Relaxed structures: PbClBr

In PbClBr, every Cl atom was replaced by F or I. Each began in the structure of PbClBr, and the atoms and the lattice relaxed within its symmetry.

PbClBr (P4/nmm), relaxed in PBE (VASP):
{"group": "P4/nmm", "origin": 2, "cell": {"a": 5.129, "c": 7.234}, "sites": [["Br", "2a", 0.25, 0.75, 0], ["Cl", "2b", 0.25, 0.75, 0.5], ["Pb", "2c", 0.25, 0.25, 0.738]]}

PbFBr (P4/nmm), unstable to distortion according to a learned potential, relaxed in PBE (VASP):
{"group": "P4/nmm", "origin": 2, "cell": {"a": 4.824, "c": 6.535}, "sites": [["Br", "2a", 0.25, 0.75, 0], ["F", "2b", 0.25, 0.75, 0.5], ["Pb", "2c", 0.25, 0.25, 0.6936]]}

PbIBr (P4/nmm), unstable to distortion according to a learned potential, relaxed in PBE (VASP):
{"group": "P4/nmm", "origin": 2, "cell": {"a": 5.461, "c": 7.672}, "sites": [["Br", "2a", 0.25, 0.75, 0], ["I", "2b", 0.25, 0.75, 0.5], ["Pb", "2c", 0.25, 0.25, 0.7651]]}

PbIBr (P4/nmm), unstable to distortion according to a learned potential, relaxed in LDA (Quantum ESPRESSO):
{"group": "P4/nmm", "origin": 2, "cell": {"a": 5.276, "c": 7.404}, "sites": [["Br", "2a", 0.25, 0.75, 0], ["I", "2b", 0.25, 0.75, 0.5], ["Pb", "2c", 0.25, 0.25, 0.7659]]}
